Relaxed structures from a DFT study of the Si vacancy at the 30° Shockley partial in Si (Fd-3m)

They can include metastable forms and reference structures, such as a clean host or a free molecule. Learned potentials proposed many of the starting structures, and made any amorphous part.

The defect in the perfect supercell (Si575, charge +1, net moment 1 μB), relaxed in r2SCAN:
575
Lattice="20.0042 -18.8602 0 20.0042 18.8602 0 0 0 15.3993" pbc="T T T"
Si 24.451 -10.217 -0.001
Si 20.007 -9.43 -0.001
Si 26.674 -9.429 0.002
Si 20.008 -7.072 0
Si 26.673 -7.074 0.008
Si 22.232 -6.287 0.002
Si 28.895 -6.286 0.014
Si 22.23 -3.93 0.001
Si 28.897 -3.931 0.007
Si 17.783 -3.142 -0.001
Si 24.453 -3.145 0.003
Si 31.118 -3.15 0.008
Si 24.453 -0.788 0.001
Si 31.12 -0.79 0.004
Si 20.007 -0.001 -0.002
Si 26.676 -0.003 0.002
Si 26.676 2.355 0
Si 28.899 3.139 -0.001
Si 8.89 5.5 -0.001
Si 11.111 6.289 0.001
Si 11.113 8.644 0.002
Si 13.331 9.437 0.001
Si 13.33 11.789 0.009
Si 18.895 -15.717 1.921
Si 18.895 -13.359 1.922
Si 25.561 -13.361 1.923
Si 14.45 -12.574 1.922
Si 21.118 -12.573 1.923
Si 14.45 -10.216 1.922
Si 21.118 -10.216 1.924
Si 27.784 -10.218 1.926
Si 10.004 -9.431 1.921
Si 16.673 -9.429 1.923
Si 23.341 -9.431 1.925
Si 10.001 -7.073 1.921
Si 16.674 -7.071 1.924
Si 23.341 -7.074 1.929
Si 30.008 -7.075 1.935
Si 12.225 -6.286 1.921
Si 18.898 -6.285 1.926
Si 25.563 -6.287 1.933
Si 32.225 -6.285 1.941
Si 5.553 -3.931 1.918
Si 12.224 -3.928 1.921
Si 18.895 -3.927 1.925
Si 25.564 -3.931 1.93
Si 32.232 -3.932 1.931
Si 7.777 -3.145 1.919
Si 14.447 -3.142 1.921
Si 21.12 -3.144 1.926
Si 27.786 -3.145 1.932
Si 34.453 -3.143 1.923
Si 1.112 -0.787 1.92
Si 7.778 -0.787 1.92
Si 14.447 -0.783 1.921
Si 21.119 -0.787 1.924
Si 27.787 -0.788 1.929
Si 34.454 -0.786 1.922
Si 3.334 -0.001 1.921
Si 10.001 -0.001 1.921
Si 16.669 0.007 1.917
Si 23.342 -0.003 1.926
Si 30.009 -0.004 1.93
Si 36.676 0 1.921
Si 3.334 2.357 1.921
Si 10.001 2.356 1.922
Si 16.669 2.367 1.914
Si 23.342 2.355 1.923
Si 30.01 2.354 1.926
Si 36.676 2.357 1.921
Si 5.557 3.142 1.922
Si 12.224 3.143 1.922
Si 18.895 3.143 1.919
Si 25.565 3.14 1.925
Si 32.232 3.141 1.922
Si 12.225 5.5 1.922
Si 18.895 5.5 1.916
Si 25.565 5.498 1.922
Si 32.232 5.499 1.922
Si 7.779 6.286 1.924
Si 14.447 6.288 1.919
Si 21.117 6.286 1.917
Si 27.788 6.281 1.923
Si 14.451 8.643 1.917
Si 21.118 8.643 1.915
Si 27.787 8.64 1.921
Si 10.001 9.429 1.927
Si 16.672 9.429 1.915
Si 23.34 9.428 1.917
Si 16.67 11.785 1.909
Si 23.327 11.785 1.91
Si 18.89 12.573 1.914
Si 25.553 12.572 1.914
Si 18.893 14.93 1.918
Si 21.114 15.716 1.919
Si 20.006 -16.503 3.846
Si 22.228 -15.717 3.847
Si 15.562 -13.359 3.847
Si 22.228 -13.359 3.847
Si 17.785 -12.573 3.847
Si 24.451 -12.574 3.848
Si 11.116 -10.217 3.846
Si 17.784 -10.215 3.848
Si 24.452 -10.217 3.85
Si 13.338 -9.43 3.847
Si 20.008 -9.429 3.849
Si 13.337 -7.072 3.847
Si 8.886 -6.288 3.844
Si 15.56 -6.285 3.848
Si 8.888 -3.93 3.845
Si 15.559 -3.927 3.847
Si 35.567 -3.93 3.843
Si 4.445 -3.144 3.844
Si 11.112 -3.144 3.846
Si 17.781 -3.139 3.847
Si 4.446 -0.787 3.845
Si 11.112 -0.787 3.846
Si 17.781 -0.779 3.846
Si 37.788 -0.786 3.845
Si 0.002 0 3.845
Si 6.668 -0.001 3.846
Si 13.335 0 3.846
Si 20.006 0 3.847
Si 33.344 0 3.848
Si 6.668 2.356 3.847
Si 13.336 2.357 3.846
Si 20.006 2.356 3.845
Si 33.344 2.357 3.848
Si 8.89 3.142 3.847
Si 15.559 3.143 3.844
Si 22.229 3.142 3.846
Si 35.566 3.144 3.846
Si 8.891 5.499 3.848
Si 15.563 5.498 3.84
Si 22.229 5.499 3.843
Si 28.9 5.495 3.85
Si 11.113 6.285 3.847
Si 17.785 6.284 3.841
Si 24.452 6.285 3.845
Si 31.12 6.285 3.847
Si 11.116 8.641 3.848
Si 17.787 8.64 3.837
Si 24.452 8.643 3.842
Si 13.338 9.428 3.84
Si 20.008 9.428 3.839
Si 26.674 9.428 3.844
Si 20.008 11.784 3.835
Si 26.666 11.786 3.842
Si 15.561 12.573 3.834
Si 22.228 12.573 3.84
Si 22.227 14.93 3.842
Si 17.784 15.717 3.843
Si 26.674 -9.432 3.851
Si 20.011 -7.071 3.853
Si 26.677 -7.075 3.858
Si 22.237 -6.287 3.857
Si 28.899 -6.288 3.861
Si 22.232 -3.93 3.853
Si 28.9 -3.932 3.858
Si 24.456 -3.146 3.856
Si 31.121 -3.146 3.857
Si 24.454 -0.789 3.853
Si 31.123 -0.789 3.855
Si 26.677 -0.004 3.855
Si 26.677 2.353 3.851
Si 28.9 3.135 3.854
Si 13.344 11.783 3.86
Si 16.683 11.782 5.748
Si 18.896 -15.716 5.771
Si 18.896 -13.358 5.772
Si 25.562 -13.36 5.773
Si 14.45 -12.574 5.772
Si 21.119 -12.572 5.773
Si 14.45 -10.216 5.772
Si 21.119 -10.215 5.774
Si 27.786 -10.218 5.775
Si 10.004 -9.431 5.771
Si 16.672 -9.429 5.773
Si 23.343 -9.43 5.776
Si 10 -7.073 5.77
Si 16.672 -7.071 5.773
Si 23.353 -7.073 5.784
Si 30.017 -7.078 5.787
Si 12.224 -6.287 5.771
Si 18.895 -6.284 5.774
Si 25.583 -6.288 5.79
Si 32.232 -6.287 5.784
Si 5.555 -3.931 5.77
Si 12.224 -3.928 5.771
Si 18.894 -3.926 5.773
Si 25.569 -3.932 5.783
Si 32.239 -3.935 5.783
Si 7.778 -3.144 5.771
Si 14.447 -3.142 5.772
Si 21.118 -3.143 5.775
Si 27.793 -3.149 5.785
Si 34.458 -3.143 5.769
Si 1.113 -0.786 5.769
Si 7.778 -0.787 5.771
Si 14.447 -0.784 5.772
Si 21.117 -0.786 5.773
Si 27.79 -0.792 5.782
Si 34.456 -0.786 5.771
Si 3.335 0 5.77
Si 10.001 -0.001 5.771
Si 16.669 0.004 5.774
Si 23.341 -0.001 5.775
Si 30.015 -0.017 5.786
Si 36.678 0.001 5.77
Si 30.013 2.346 5.781
Si 3.335 2.357 5.771
Si 10.002 2.356 5.771
Si 16.671 2.363 5.772
Si 23.341 2.356 5.772
Si 36.677 2.358 5.771
Si 5.558 3.143 5.772
Si 12.224 3.142 5.77
Si 18.895 3.141 5.77
Si 25.564 3.141 5.774
Si 32.232 3.141 5.773
Si 12.227 5.499 5.769
Si 18.897 5.497 5.765
Si 25.564 5.499 5.771
Si 32.231 5.5 5.772
Si 7.78 6.285 5.772
Si 14.45 6.282 5.764
Si 21.119 6.284 5.768
Si 27.786 6.284 5.772
Si 14.457 8.636 5.754
Si 21.121 8.641 5.764
Si 27.786 8.642 5.77
Si 10.005 9.426 5.773
Si 16.677 9.426 5.759
Si 23.342 9.428 5.767
Si 23.334 11.785 5.768
Si 18.9 12.573 5.759
Si 25.558 12.572 5.77
Si 18.896 14.93 5.766
Si 21.117 15.717 5.767
Si 20.006 -16.502 7.696
Si 22.229 -15.716 7.696
Si 15.561 -13.36 7.697
Si 22.23 -13.359 7.698
Si 17.784 -12.574 7.697
Si 24.453 -12.573 7.698
Si 11.115 -10.217 7.696
Si 17.784 -10.216 7.698
Si 24.453 -10.215 7.7
Si 13.338 -9.43 7.696
Si 20.007 -9.429 7.699
Si 26.678 -9.431 7.701
Si 13.336 -7.072 7.696
Si 20.008 -7.071 7.699
Si 26.704 -7.076 7.722
Si 8.89 -6.287 7.696
Si 15.559 -6.286 7.698
Si 22.232 -6.287 7.702
Si 28.944 -6.29 7.729
Si 8.89 -3.929 7.696
Si 15.559 -3.927 7.697
Si 22.23 -3.93 7.701
Si 28.909 -3.937 7.715
Si 35.568 -3.932 7.691
Si 31.136 -3.18 7.721
Si 4.443 -3.145 7.695
Si 11.113 -3.142 7.697
Si 17.782 -3.142 7.699
Si 24.453 -3.145 7.703
Si 4.444 -0.787 7.696
Si 11.114 -0.784 7.697
Si 17.782 -0.783 7.697
Si 24.453 -0.787 7.7
Si 31.132 -0.808 7.718
Si 37.788 -0.786 7.694
Si 0.002 0 7.694
Si 6.667 -0.001 7.696
Si 13.336 0.003 7.698
Si 20.006 0 7.698
Si 26.675 -0.003 7.702
Si 33.344 -0.002 7.697
Si 6.668 2.357 7.697
Si 13.337 2.363 7.696
Si 20.007 2.357 7.696
Si 26.675 2.355 7.699
Si 33.343 2.356 7.698
Si 8.891 3.143 7.696
Si 22.23 3.142 7.697
Si 28.898 3.139 7.7
Si 35.565 3.141 7.696
Si 15.557 3.15 7.699
Si 8.891 5.5 7.696
Si 15.561 5.513 7.693
Si 22.23 5.499 7.694
Si 28.898 5.498 7.697
Si 11.114 6.286 7.692
Si 17.788 6.282 7.69
Si 24.453 6.285 7.696
Si 31.12 6.285 7.697
Si 11.119 8.642 7.695
Si 17.793 8.636 7.679
Si 24.452 8.642 7.694
Si 13.343 9.422 7.672
Si 20.012 9.426 7.688
Si 26.675 9.428 7.695
Si 13.363 11.774 7.708
Si 19.996 11.782 7.689
Si 26.671 11.786 7.695
Si 15.575 12.571 7.666
Si 22.221 12.572 7.695
Si 22.223 14.928 7.694
Si 17.784 15.718 7.689
Si 18.894 -15.718 9.621
Si 18.895 -13.36 9.622
Si 25.563 -13.359 9.624
Si 14.45 -12.574 9.621
Si 21.117 -12.574 9.622
Si 14.449 -10.216 9.621
Si 21.118 -10.216 9.623
Si 27.784 -10.216 9.626
Si 10.004 -9.431 9.621
Si 16.672 -9.43 9.622
Si 23.341 -9.431 9.625
Si 10.002 -7.073 9.621
Si 16.672 -7.072 9.622
Si 23.344 -7.074 9.627
Si 12.225 -6.286 9.622
Si 18.895 -6.286 9.624
Si 25.57 -6.288 9.631
Si 5.555 -3.93 9.62
Si 12.225 -3.928 9.621
Si 18.895 -3.928 9.623
Si 25.565 -3.931 9.628
Si 7.779 -3.143 9.621
Si 14.448 -3.142 9.623
Si 21.118 -3.144 9.625
Si 27.788 -3.146 9.632
Si 34.457 -3.139 9.614
Si 1.108 -0.789 9.62
Si 7.78 -0.784 9.621
Si 14.448 -0.783 9.622
Si 21.118 -0.787 9.623
Si 27.787 -0.789 9.627
Si 34.454 -0.781 9.621
Si 3.333 -0.002 9.621
Si 10.003 0.003 9.622
Si 16.671 0.003 9.623
Si 23.341 -0.001 9.625
Si 30.011 -0.007 9.629
Si 36.676 -0.002 9.619
Si 3.334 2.356 9.622
Si 10.003 2.363 9.622
Si 16.672 2.363 9.621
Si 23.341 2.356 9.622
Si 30.011 2.353 9.624
Si 36.676 2.357 9.622
Si 5.558 3.144 9.622
Si 12.226 3.149 9.622
Si 18.896 3.142 9.621
Si 25.564 3.141 9.623
Si 32.231 3.141 9.623
Si 12.227 5.514 9.619
Si 18.898 5.499 9.617
Si 25.564 5.499 9.621
Si 32.231 5.5 9.622
Si 7.783 6.288 9.622
Si 14.445 6.296 9.626
Si 21.12 6.284 9.619
Si 27.787 6.284 9.622
Si 21.119 8.641 9.616
Si 27.786 8.642 9.62
Si 14.457 8.677 9.605
Si 10.005 9.429 9.618
Si 16.689 9.421 9.602
Si 23.341 9.428 9.619
Si 16.647 11.773 9.601
Si 23.334 11.785 9.618
Si 18.885 12.573 9.62
Si 25.559 12.573 9.62
Si 18.883 14.925 9.616
Si 21.112 15.714 9.619
Si 30.083 -7.082 9.678
Si 32.347 -6.351 9.684
Si 32.264 -3.98 9.668
Si 19.997 -16.513 11.546
Si 22.222 -15.724 11.546
Si 15.56 -13.36 11.546
Si 22.225 -13.364 11.547
Si 17.783 -12.574 11.547
Si 24.449 -12.577 11.548
Si 11.116 -10.217 11.546
Si 17.783 -10.216 11.547
Si 24.45 -10.218 11.549
Si 13.338 -9.43 11.546
Si 20.006 -9.43 11.548
Si 13.338 -7.072 11.546
Si 20.007 -7.072 11.549
Si 8.89 -6.287 11.546
Si 15.56 -6.286 11.547
Si 35.508 -3.976 11.54
Si 8.89 -3.929 11.545
Si 15.56 -3.927 11.547
Si 4.445 -3.143 11.544
Si 11.114 -3.142 11.546
Si 17.783 -3.142 11.548
Si 4.446 -0.784 11.545
Si 11.114 -0.783 11.546
Si 17.783 -0.783 11.547
Si 37.765 -0.808 11.544
Si 6.672 0.006 11.546
Si 13.337 0.003 11.546
Si 20.007 -0.001 11.548
Si 33.342 -0.003 11.548
Si 6.674 2.367 11.547
Si 13.337 2.365 11.546
Si 20.008 2.356 11.546
Si 26.675 2.355 11.549
Si 33.342 2.356 11.547
Si 15.559 3.15 11.545
Si 22.23 3.141 11.547
Si 28.898 3.139 11.549
Si 35.564 3.142 11.546
Si 8.902 3.158 11.547
Si 8.903 5.526 11.548
Si 15.562 5.515 11.543
Si 22.231 5.499 11.544
Si 28.898 5.498 11.547
Si 11.139 6.317 11.546
Si 17.789 6.286 11.542
Si 24.453 6.284 11.546
Si 31.12 6.285 11.547
Si 17.785 8.643 11.538
Si 24.453 8.642 11.544
Si 11.133 8.708 11.548
Si 20.008 9.426 11.541
Si 26.675 9.428 11.545
Si 13.36 9.5 11.506
Si 19.992 11.782 11.539
Si 26.671 11.786 11.544
Si 15.452 12.514 11.479
Si 22.221 12.572 11.543
Si 22.223 14.929 11.543
Si 17.757 15.68 11.541
Si 19.992 18.843 11.545
Si 26.675 -9.431 11.551
Si 26.682 -7.075 11.553
Si 22.232 -6.287 11.551
Si 28.91 -6.289 11.562
Si 22.23 -3.93 11.55
Si 28.899 -3.933 11.556
Si 31.124 -3.156 11.559
Si 24.453 -3.145 11.552
Si 24.453 -0.788 11.55
Si 31.123 -0.794 11.552
Si 26.675 -0.002 11.551
Si 14.437 6.317 13.448
Si 16.589 11.777 13.431
Si 18.848 12.571 13.44
Si 18.892 -15.72 13.471
Si 18.894 -13.361 13.471
Si 25.561 -13.36 13.472
Si 14.45 -12.574 13.471
Si 21.116 -12.575 13.472
Si 14.45 -10.216 13.471
Si 21.117 -10.217 13.473
Si 27.784 -10.216 13.475
Si 10.005 -9.431 13.471
Si 16.672 -9.43 13.472
Si 23.341 -9.431 13.474
Si 30.006 -9.422 13.482
Si 10.003 -7.073 13.47
Si 16.672 -7.072 13.472
Si 23.344 -7.074 13.475
Si 30.014 -7.07 13.487
Si 12.226 -6.286 13.471
Si 18.896 -6.286 13.474
Si 25.568 -6.288 13.478
Si 32.226 -6.297 13.498
Si 5.555 -3.93 13.469
Si 12.225 -3.928 13.471
Si 18.895 -3.928 13.473
Si 25.564 -3.931 13.477
Si 32.23 -3.948 13.479
Si 34.444 -3.153 13.474
Si 7.779 -3.143 13.47
Si 14.448 -3.142 13.472
Si 21.119 -3.144 13.475
Si 27.786 -3.145 13.48
Si 1.105 -0.791 13.469
Si 7.779 -0.784 13.47
Si 14.448 -0.782 13.471
Si 21.119 -0.787 13.473
Si 27.787 -0.789 13.477
Si 34.451 -0.792 13.471
Si 3.331 -0.003 13.469
Si 10.003 0.004 13.47
Si 16.671 0.003 13.471
Si 23.341 -0.002 13.475
Si 30.01 -0.007 13.477
Si 36.672 -0.006 13.471
Si 3.332 2.355 13.47
Si 10.003 2.364 13.471
Si 16.672 2.364 13.47
Si 23.342 2.355 13.472
Si 30.01 2.353 13.473
Si 36.675 2.354 13.47
Si 5.556 3.143 13.471
Si 18.896 3.143 13.47
Si 25.564 3.141 13.473
Si 32.231 3.141 13.472
Si 12.226 3.151 13.469
Si 12.225 5.516 13.472
Si 18.897 5.5 13.468
Si 25.565 5.498 13.471
Si 32.232 5.5 13.472
Si 7.781 6.289 13.474
Si 21.12 6.284 13.469
Si 27.787 6.284 13.472
Si 21.118 8.641 13.467
Si 27.787 8.642 13.47
Si 14.44 8.709 13.453
Si 16.677 9.428 13.464
Si 23.341 9.427 13.468
Si 23.333 11.785 13.466
Si 25.558 12.572 13.468
Si 18.876 14.923 13.466
Si 21.107 15.711 13.466
Si 20.005 -16.504 15.395
Si 22.227 -15.718 15.396
Si 15.561 -13.361 15.396
Si 22.228 -13.36 15.397
Si 17.783 -12.574 15.396
Si 24.451 -12.574 15.398
Si 11.116 -10.217 15.396
Si 17.784 -10.216 15.397
Si 13.339 -9.43 15.396
Si 13.338 -7.072 15.397
Si 8.89 -6.287 15.394
Si 15.561 -6.286 15.398
Si 8.89 -3.929 15.394
Si 15.56 -3.927 15.397
Si 35.561 -3.931 15.396
Si 4.441 -3.146 15.392
Si 11.113 -3.142 15.395
Si 4.442 -0.788 15.394
Si 11.114 -0.783 15.395
Si 17.783 -0.784 15.396
Si 37.785 -0.787 15.395
Si -0.001 -0.001 15.395
Si 6.666 -0.002 15.395
Si 13.336 0.004 15.395
Si 33.341 -0.004 15.397
Si 6.667 2.356 15.396
Si 13.336 2.364 15.395
Si 20.008 2.356 15.395
Si 33.343 2.354 15.396
Si 8.89 3.143 15.397
Si 22.231 3.141 15.397
Si 35.565 3.141 15.396
Si 15.554 3.159 15.385
Si 15.555 5.526 15.384
Si 22.231 5.498 15.394
Si 28.899 5.497 15.397
Si 17.783 6.288 15.39
Si 24.453 6.284 15.395
Si 31.12 6.285 15.396
Si 17.784 8.643 15.393
Si 24.453 8.641 15.393
Si 20.004 9.429 15.389
Si 26.675 9.427 15.395
Si 19.973 11.783 15.376
Si 26.671 11.785 15.393
Si 15.547 12.573 15.39
Si 22.207 12.572 15.381
Si 22.219 14.928 15.391
Si 17.777 15.716 15.395
